Relaxed surfaces of Zr7MgO15 (P-1)

Miller indices refer to the conventional cell with roughly a = 9.0 Å, b = 8.7 Å, c = 8.8 Å, alpha = 108.2°, beta = 109.9°, gamma = 110.2°. A slab's termination, or an adsorbate's site, needn't be the most stable one. Unless it was free, the lattice is the bulk crystal's, which may come from another functional.

A (111) slab (8 Mg, 120 O and 56 Zr atoms), relaxed in r2SCAN with the first 80 atoms held:
184
Lattice="14.2033 0 0 7.049 12.7264 0 0 0 25.9614" pbc="T T F"
O 16.744 5.036 10.697
O 10.078 5.092 10.698
O 7.852 7.772 10.693
O 15.048 7.877 10.697
O 9.936 11.478 10.692
O 20.467 11.47 10.883
O 8.174 1.714 11.03
O 4.8 1.734 11.135
Zr 15.154 10.142 11.265
Zr 4.203 3.838 11.416
Mg 11.746 4.068 11.412
Zr 6.201 6.738 11.361
Zr 9.684 7.067 11.416
O 4.571 7.996 11.404
Zr 6.453 0.416 11.453
Zr 12.887 0.666 11.495
Zr 8.57 3.782 11.511
Zr 16.952 6.97 11.501
Zr 11.554 10.205 11.506
Mg 9.711 0.38 11.594
Zr 3.05 0.61 11.59
Zr 15.003 4.033 11.553
O 9.731 9.178 11.602
Zr 18.821 10.108 11.59
Zr 8.102 10.436 11.645
Zr 13.352 7.032 11.741
O 2.453 2.714 11.871
O 13.282 2.734 11.976
O 8.038 5.705 12.123
O 4.367 5.697 12.314
O 13.457 9.297 12.309
O 6.451 9.403 12.313
O 11.761 12.139 12.309
O 18.427 12.083 12.308
O 8.269 12.405 12.34
O 10.207 3.175 12.406
O 16.799 9.495 12.372
O 15.128 5.943 12.494
O 14.962 11.889 12.463
O 11.857 5.775 12.551
O 9.599 7.199 13.411
O 6.493 1.085 13.498
O 6.327 7.031 13.467
O 13.186 0.569 13.622
O 4.656 3.478 13.589
O 15.005 3.571 13.648
O 17.089 7.277 13.647
O 11.249 9.799 13.555
O 9.694 0.835 13.652
O 3.028 0.891 13.654
O 7.998 3.676 13.653
O 13.417 7.269 13.838
O 8.173 10.24 13.985
O 19.002 10.26 14.091
Zr 8.104 5.941 14.22
Zr 13.354 2.538 14.317
Zr 2.634 2.866 14.371
O 11.724 3.796 14.36
Zr 6.452 8.941 14.408
Zr 18.405 12.364 14.372
Mg 11.745 12.593 14.367
Zr 9.902 2.769 14.456
Zr 11.771 5.907 14.546
Zr 4.503 6.004 14.461
Mg 9.709 8.906 14.55
Zr 17.253 9.136 14.545
Zr 12.886 9.192 14.45
Zr 8.568 12.307 14.467
Zr 15.002 12.558 14.509
O 16.884 4.978 14.557
Zr 15.255 6.236 14.6
Zr 6.301 2.832 14.696
O 16.655 11.24 14.826
O 13.281 11.259 14.932
O 0.988 1.504 15.079
O 11.52 1.496 15.27
O 6.407 5.097 15.264
O 13.604 5.202 15.269
O 4.711 7.938 15.265
O 11.377 7.882 15.263
O 2.782 2.003 7.309
O 13.618 2.787 7.493
O 14.852 11.638 7.499
O 10.198 3.059 7.646
O 4.319 5.489 7.594
O 16.918 9.213 7.648
O 6.194 2.814 7.823
O 13.136 8.838 7.835
O 9.662 9.24 7.773
O 6.326 9.364 7.811
O 8.031 12.189 7.95
O 11.457 12.163 8.005
O 18.736 12.216 7.983
O 11.946 5.947 8.107
O 15.076 5.985 8.11
Zr 0.985 1.65 8.301
Zr 16.668 11.257 8.405
O 9.502 0.737 8.455
Zr 4.302 1.636 8.482
Zr 13.59 4.567 8.546
Zr 5.734 4.725 8.549
Zr 15.531 8.02 8.528
Zr 11.366 8.059 8.488
Mg 18.733 8.337 8.475
Zr 13.272 10.953 8.458
Zr 11.47 1.613 8.581
Zr 9.745 11.151 8.631
Zr 10.28 4.764 8.665
Mg 16.897 5.163 8.678
O 9.475 6.823 8.678
Zr 7.839 8.273 8.676
Zr 20.387 11.26 8.746
Zr 7.913 1.919 8.771
O 6.215 6.874 9.028
O 15.056 9.896 9.243
O 6.421 0.687 9.316
O 4.128 3.569 9.316
O 11.871 3.601 9.436
O 8.284 3.851 9.374
O 17.212 7.26 9.391
O 11.439 9.925 9.403
O 13.504 0.882 9.457
O 15.087 3.379 9.508
O 2.608 1.039 9.606
O 8.003 10.122 9.585
O 18.739 10.054 9.598
O 16.513 11.513 10.384
O 13.34 11.207 10.53
O 11.184 1.26 10.552
O 13.551 5.268 10.581
O 11.67 7.644 10.58
O 6.018 4.728 10.688
O 15.437 8.246 15.274
O 8.116 1.767 15.431
O 9.785 5.33 15.381
O 7.904 7.706 15.38
O 10.271 11.714 15.409
O 4.942 1.461 15.577
O 2.716 2.92 16.364
O 13.453 2.852 16.376
O 18.848 11.935 16.355
O 9.584 9.373 16.525
O 6.368 9.595 16.453
O 7.951 12.092 16.504
O 10.016 3.049 16.558
O 4.243 5.714 16.571
O 13.171 9.123 16.587
O 17.327 9.405 16.646
O 15.034 12.287 16.646
O 6.399 3.078 16.719
O 15.24 6.1 16.933
Zr 1.068 1.713 17.216
Zr 13.542 11.055 17.191
Zr 11.71 1.823 17.33
Zr 13.616 4.701 17.286
O 11.98 6.151 17.284
Mg 4.558 7.811 17.283
Zr 11.175 8.21 17.296
Zr 5.924 4.953 17.433
Zr 15.721 8.249 17.412
Zr 7.866 8.407 17.416
Zr 9.985 11.361 17.38
Zr 8.183 2.021 17.503
Mg 2.722 4.637 17.486
Zr 10.09 4.915 17.473
Zr 17.153 11.338 17.48
O 11.954 12.237 17.506
Zr 4.787 1.717 17.556
Zr 20.471 11.324 17.66
O 6.379 6.989 17.851
O 9.51 7.027 17.854
O 2.719 0.757 17.979
O 9.998 0.81 17.957
O 13.425 0.785 18.012
O 8.319 4.136 18.126
O 15.261 10.16 18.139
O 15.129 3.61 18.15
O 11.793 3.734 18.189
O 4.538 3.761 18.313
O 11.257 9.915 18.316
O 17.137 7.485 18.367
O 6.603 1.336 18.463
O 7.838 10.187 18.468
O 18.674 10.971 18.653

A (-311) slab (8 Mg, 120 O and 56 Zr atoms), relaxed in r2SCAN with the first 76 atoms held:
184
Lattice="14.2033 0 0 -6.9487 12.5046 0 0 0 26.1785" pbc="T T F"
O 2.448 2.249 10.772
O -0.823 2.357 10.913
O -1.016 8.788 10.956
O 0.949 11.967 11.015
O -6.248 11.998 11.116
O -2.393 11.972 11.223
Zr 8.104 3.688 11.295
O -2.952 5.702 11.275
Mg 4.697 9.721 11.376
Zr 7.954 9.867 11.363
Zr 2.534 0.406 11.548
Zr 6.201 0.725 11.474
Zr 9.801 0.518 11.611
Zr 11.556 3.631 11.559
Zr 4.62 3.743 11.623
Zr -1.315 6.745 11.557
Zr 3.052 6.853 11.579
Zr -2.846 9.801 11.592
Zr 1.521 9.909 11.614
Zr 0.953 3.425 11.697
Zr 6.455 6.787 11.808
Mg 9.712 6.933 11.795
Zr 13.253 0.462 11.876
O 2.599 4.682 11.947
O 3.158 10.952 11.896
O 6.453 4.657 12.054
O -0.744 4.687 12.155
O 1.221 7.866 12.215
O 7.977 1.792 12.258
O 4.706 1.901 12.399
O 11.419 1.703 12.55
O 9.734 4.057 12.498
O -2.824 7.941 12.53
O 4.713 7.924 12.477
O -4.596 10.597 12.506
O 6.233 10.69 12.453
O 0.888 1.519 12.604
O 7.914 8.151 12.663
O 6.393 0.162 13.515
O 2.928 0.372 13.648
O 2.888 6.61 13.629
O -0.784 6.794 13.574
O 9.594 0.389 13.702
O 4.574 4.256 13.68
O 1.125 10.127 13.726
O -2.249 10.221 13.672
O 9.601 6.412 13.779
O 6.33 6.521 13.92
O 13.086 0.447 13.964
O 0.848 3.626 14.023
O 7.854 3.656 14.124
O 11.709 3.631 14.231
Zr 1.054 7.851 14.303
O 4.201 9.865 14.283
Mg 4.595 1.38 14.384
Zr 7.853 1.526 14.371
Zr -0.849 4.888 14.482
Zr 11.256 1.46 14.599
Zr 1.419 1.568 14.622
Zr 9.687 4.57 14.555
Zr 2.751 4.682 14.619
Zr 4.506 7.795 14.567
Zr -2.43 7.907 14.631
Zr 5.838 10.909 14.565
Zr -3.999 11.017 14.587
Zr 8.106 7.588 14.705
Zr -0.596 10.951 14.815
Mg 2.662 11.096 14.802
O 3.056 2.611 14.903
Zr 6.203 4.625 14.883
O -4.452 8.845 14.955
O -0.597 8.82 15.062
O 6.409 8.85 15.163
O -5.829 12.029 15.223
O 0.927 5.956 15.266
O -2.344 6.064 15.407
O -4.211 11.339 7.26
O 2.659 5.159 7.487
O 6.437 10.918 7.477
O 9.728 4.43 7.594
O -0.669 4.52 7.641
O 11.78 1.75 7.831
O -2.459 8.203 7.784
O 0.885 7.861 7.893
O 2.642 10.599 7.864
O 4.444 1.498 8.005
O 1.075 1.698 7.958
O 7.899 7.671 8.032
O -0.772 10.858 8.011
O 6.128 4.895 8.052
O 4.53 7.808 8.138
Zr -5.977 12.073 8.286
Zr 0.863 5.652 8.372
Zr -2.691 11.885 8.351
Mg -2.384 5.589 8.509
Zr 8.34 5.623 8.539
Zr 6.336 9.13 8.479
Zr 10.157 2.708 8.595
Zr 4.216 5.724 8.58
Zr 2.627 8.759 8.607
Zr 4.745 12.123 8.63
Zr -0.634 2.641 8.718
Zr 5.918 2.803 8.672
Zr -4.306 8.583 8.669
O 9.604 0.549 8.796
Mg 2.745 2.397 8.796
Zr -0.876 8.8 8.806
Zr 1.01 11.719 8.806
O 10.101 6.611 8.908
O 13.491 0.42 9.105
O 6.672 0.785 9.142
O 8.048 3.517 9.211
O 8.187 10.1 9.231
O 4.207 3.737 9.42
O 11.719 3.806 9.47
O -0.833 6.605 9.507
O -2.849 10.046 9.471
O 4.926 10.264 9.455
O -4.314 12.494 9.491
O 2.416 6.485 9.635
O 0.978 9.809 9.626
O 0.812 4.022 9.676
O 6.517 8.504 10.515
O 11.578 0.104 10.637
O 9.921 2.467 10.616
O 6.167 2.673 10.645
O 3.049 8.757 10.64
O 8.164 5.878 10.66
O 4.795 6.025 10.682
O -4.506 8.643 10.724
O 9.513 2.288 15.496
O 6.143 2.435 15.519
O 8.14 5.64 15.533
O 2.729 8.209 15.541
O 4.309 12.061 15.538
O -2.339 12.174 15.455
O 4.386 5.846 15.563
O 0.841 12.314 15.663
O 11.891 1.828 16.544
O -0.708 4.291 16.503
O 6.38 11.009 16.553
O 0.937 1.708 16.672
O 2.588 4.507 16.708
O -2.531 8.323 16.688
O 2.432 10.554 16.724
O -3.995 10.771 16.707
O 10.1 4.576 16.759
O -0.829 10.717 16.948
O 6.259 4.796 16.967
O 7.635 7.528 17.037
O 0.816 7.893 17.074
O 4.206 1.702 17.271
Mg -2.641 5.916 17.383
O 4.704 7.764 17.383
Zr 6.348 9.099 17.372
Zr -5.968 12.018 17.372
Zr 8.39 5.51 17.507
Zr 0.738 5.672 17.461
Zr 2.614 8.695 17.548
Zr -2.539 12.235 17.509
Zr 10.091 2.589 17.598
Zr 5.967 2.69 17.64
Zr 4.151 5.605 17.584
Zr 4.731 12.058 17.571
Mg 2.488 2.724 17.67
Zr 1.022 11.688 17.699
Zr -0.759 2.661 17.807
Zr -4.154 8.932 17.827
Zr -0.868 8.744 17.893
O 9.778 0.505 18.04
O 6.408 0.642 18.146
O 8.18 3.418 18.127
O -0.971 6.615 18.22
O 9.863 6.815 18.173
O 8.131 9.96 18.167
O 13.423 0.452 18.285
O 2.527 6.563 18.347
O 4.716 10.218 18.315
O 2.563 0.11 18.395
O 0.773 3.793 18.538
O 4.58 3.883 18.585
O 11.648 3.154 18.692
O 0.922 9.9 18.701
O -2.634 9.478 18.918

A (10-1) slab (4 Mg, 60 O and 28 Zr atoms), relaxed in r2SCAN with the first 42 atoms held:
92
Lattice="8.7228 0 0 -2.8622 8.3928 0 0 0 28.3037" pbc="T T F"
Zr 6.093 0.423 11.376
O 0.597 2.693 11.353
O 3.961 0.766 11.516
O 6.628 4.402 11.524
O 2.197 4.667 11.456
Zr 6 6.834 11.546
Zr 0.015 4.679 11.593
O 8.181 0.317 11.692
Zr 2.722 2.597 11.707
O 6.373 1.808 12.966
O 1.995 1.393 13.073
Mg -0.016 1.726 13.092
Zr 3.045 5.721 13.055
O 5.103 5.752 13.097
O 0.738 5.904 13.097
O 2.574 7.792 13.228
O 3.875 3.534 13.274
O -1.731 7.4 13.333
Zr 0.269 8.018 13.278
O -0.508 3.738 13.478
Zr 6.034 3.864 13.507
Zr 6.139 0.661 14.797
O 3.958 0.787 14.825
O 8.298 0.991 15.03
Zr 0.319 4.901 15.026
O 2.319 5.518 14.971
O 6.736 5.127 15.076
Mg 3.467 2.799 15.211
O 1.456 3.132 15.23
O -0.15 7.014 15.206
O 4.207 7.166 15.206
Zr 6.266 7.197 15.249
O 5.8 2.718 15.338
Zr 0.728 1.928 16.597
O 3.992 4.209 16.612
Zr 0.573 8.239 16.711
O 5.545 0.123 16.779
O -0.51 3.759 16.787
Zr 3.311 6.084 16.757
O -1.608 8.251 16.848
Zr 6.08 4.102 16.928
O 2.853 1.832 16.951
O -1.16 5.666 7.205
O 7.858 1.528 7.59
O 4.081 7.422 7.741
O 3.83 0.875 7.838
O 1.263 2.892 7.811
O 5.391 3.025 7.795
Zr 0.47 4.858 7.83
Mg 6.117 6.896 7.836
O 2.85 4.81 7.85
Zr 6.055 0.977 8.019
Zr 3.317 2.831 8.299
O 1.083 6.339 8.981
O -1.805 8.264 8.974
Zr 3.285 6.275 9.157
Zr 0.252 1.805 9.252
O -0.474 4.081 9.444
O 5.486 5.862 9.445
Zr 6.103 3.921 9.501
Zr 0.205 8.174 9.609
O 2.451 8.197 9.573
O 2.342 1.775 9.809
O 6.765 1.833 9.873
O 4.219 3.407 10.098
O -0.639 6.83 11.023
O 3.767 6.772 11.17
O 5.543 6.147 17.134
O 1.227 6.088 17.281
O 7.955 1.118 18.206
O 5.408 2.693 18.43
O 1.108 2.75 18.495
Zr 0.383 4.744 18.695
O 6.859 4.721 18.731
Zr 6.07 0.604 18.803
O 3.924 0.445 18.86
O 3.825 7.056 18.858
Zr 3.198 2.72 19.051
Zr 6.026 6.643 19.147
O 2.393 4.654 19.33
O -0.495 6.58 19.323
Zr 0.133 1.694 20.005
Zr 6.118 3.548 20.285
O 6.782 1.5 20.509
O 2.188 1.633 20.492
O -0.379 3.651 20.466
Mg 3.194 6.022 20.467
O -2.262 8.108 20.454
Zr 0.118 8.06 20.474
O 5.23 5.496 20.562
O 4.315 2.997 20.714
O 1.748 7.252 21.099
